Relaxed structures: R-3m HgIn(01-12) on P63mc AlN(11-20)

3 cells of HgIn(01-12) on 2 of AlN(11-20), with [01-1-1] along [0001]; the film is strained by +3.2% and −2.4% in the plane and −0.3% along its normal. The learned potential PET-MAD placed the film on the substrate, for up to three pairs of terminations. DFT then relaxed up to 6 Å on each side of the interface, with the rest of the substrate held and the rest of the film rigid, and the same atoms of each slab alone.

The interface (48 Al, 15 Hg, 15 In and 48 N atoms), relaxed in r2SCAN+rVV10:
126
Lattice="4.9718 0 0 0 10.7442 0 0 0 44.8" pbc="T T F"
N 3.107 0.896 6.953
N 0.623 4.478 6.954
N 3.107 6.269 6.953
N 0.623 9.85 6.954
Al 4.869 0.734 7.124
Al 2.385 4.64 7.121
Al 4.869 6.106 7.124
Al 2.385 10.012 7.121
Al 2.488 1.804 8.436
Al 0.001 3.568 8.435
Al 2.488 7.176 8.436
Al 0.001 8.94 8.435
N 0.591 1.79 8.474
N 3.077 3.582 8.472
N 0.591 7.162 8.474
N 3.077 8.954 8.472
N 3.063 0.905 10.029
Al 4.963 0.891 10.048
N 0.577 4.468 10.029
Al 2.478 4.482 10.047
N 3.063 6.277 10.029
Al 4.963 6.263 10.048
N 0.577 9.84 10.029
Al 2.478 9.854 10.047
N 0.582 1.79 11.582
Al 2.478 1.794 11.584
N 3.068 3.582 11.581
Al 4.963 3.579 11.583
N 0.582 7.162 11.582
Al 2.478 7.166 11.584
N 3.068 8.954 11.581
Al 4.963 8.951 11.583
N 3.066 0.895 13.13
Al 4.963 0.895 13.13
N 0.58 4.477 13.13
Al 2.478 4.477 13.13
N 3.066 6.267 13.13
Al 4.963 6.267 13.13
N 0.58 9.849 13.13
Al 2.478 9.849 13.13
N 0.58 1.791 14.681
Al 2.478 1.791 14.681
N 3.066 3.581 14.681
Al 4.963 3.581 14.681
N 0.58 7.163 14.681
Al 2.478 7.163 14.681
N 3.066 8.954 14.681
Al 4.963 8.954 14.681
N 3.066 0.895 16.232
Al 4.963 0.895 16.232
N 0.58 4.477 16.232
Al 2.478 4.477 16.232
N 3.066 6.267 16.232
Al 4.963 6.267 16.232
N 0.58 9.849 16.232
Al 2.478 9.849 16.232
N 0.58 1.791 17.782
Al 2.478 1.791 17.782
N 3.066 3.581 17.782
Al 4.963 3.581 17.782
N 0.58 7.163 17.782
Al 2.478 7.163 17.782
N 3.066 8.954 17.782
Al 4.963 8.954 17.782
N 3.064 0.895 19.334
Al 4.962 0.895 19.34
N 0.577 4.473 19.335
Al 2.475 4.473 19.339
N 3.065 6.264 19.335
Al 4.962 6.265 19.332
N 0.579 9.849 19.337
Al 2.476 9.848 19.332
N 0.575 1.782 20.897
Al 2.474 1.791 20.887
N 3.061 3.58 20.883
Al 4.957 3.573 20.887
N 0.581 7.162 20.877
Al 2.48 7.155 20.891
N 3.066 8.948 20.868
Al 4.962 8.954 20.889
N 3.067 0.875 22.435
N 0.586 4.478 22.435
Al 4.964 6.252 22.424
Al 2.486 9.839 22.435
Al 4.956 0.897 22.471
Al 2.477 4.452 22.475
N 3.075 6.239 22.456
N 0.594 9.859 22.46
Al 2.44 1.811 23.928
N 3.089 3.507 23.94
Al 4.907 3.57 23.941
N 0.624 7.159 23.915
Al 2.455 7.228 23.925
N 3.123 8.908 23.882
Al 4.931 8.87 23.918
N 0.591 1.836 23.979
In 0.207 5.876 25.775
Hg 2.629 10.442 25.83
In 0.151 1.173 26.109
Hg 2.287 3.928 26.42
Hg 2.771 7.103 26.756
In 0.269 8.87 26.97
In 4.09 2.841 28.393
Hg 1.61 1.292 29.305
Hg 1.329 4.54 29.417
In 3.882 6.236 29.415
Hg 1.599 8.299 29.434
In 4.061 10.304 29.364
In 2.743 1.233 32.058
Hg 0.257 3.024 32.058
In 2.743 4.814 32.058
Hg 0.257 6.605 32.058
In 2.743 8.396 32.058
Hg 0.257 10.186 32.058
In 1.326 3.029 34.822
In 1.326 6.61 34.822
In 1.326 10.191 34.822
Hg 3.779 1.235 34.894
Hg 3.779 4.816 34.894
Hg 3.779 8.397 34.894
In 0.32 1.268 37.542
In 0.32 4.85 37.542
In 0.32 8.431 37.542
Hg 2.807 3.056 37.843
Hg 2.807 6.638 37.843
Hg 2.807 10.219 37.843

The strained slab of R-3m HgIn(01-12) alone (15 Hg and 15 In atoms), relaxed in r2SCAN+rVV10:
30
Lattice="4.9718 0 0 0 10.7442 0 0 0 25.6" pbc="T T F"
Hg 2.613 3.15 6.984
Hg 2.613 6.731 6.984
Hg 2.613 10.313 6.984
In 0.152 1.358 7.399
In 0.152 4.94 7.399
In 0.152 8.521 7.399
Hg 1.698 1.36 10.007
Hg 1.698 4.942 10.007
Hg 1.698 8.523 10.007
In 4.143 3.152 10.052
In 4.143 6.733 10.052
In 4.143 10.315 10.052
In 2.725 1.366 12.798
Hg 0.239 3.156 12.798
In 2.725 4.947 12.798
Hg 0.239 6.738 12.798
In 2.725 8.528 12.798
Hg 0.239 10.319 12.798
Hg 3.761 1.367 15.634
In 1.308 3.161 15.562
Hg 3.761 4.949 15.634
In 1.308 6.743 15.562
Hg 3.761 8.53 15.634
In 1.308 10.324 15.562
In 0.301 1.401 18.282
In 0.301 4.982 18.282
In 0.301 8.564 18.282
Hg 2.789 3.189 18.583
Hg 2.789 6.77 18.583
Hg 2.789 10.352 18.583
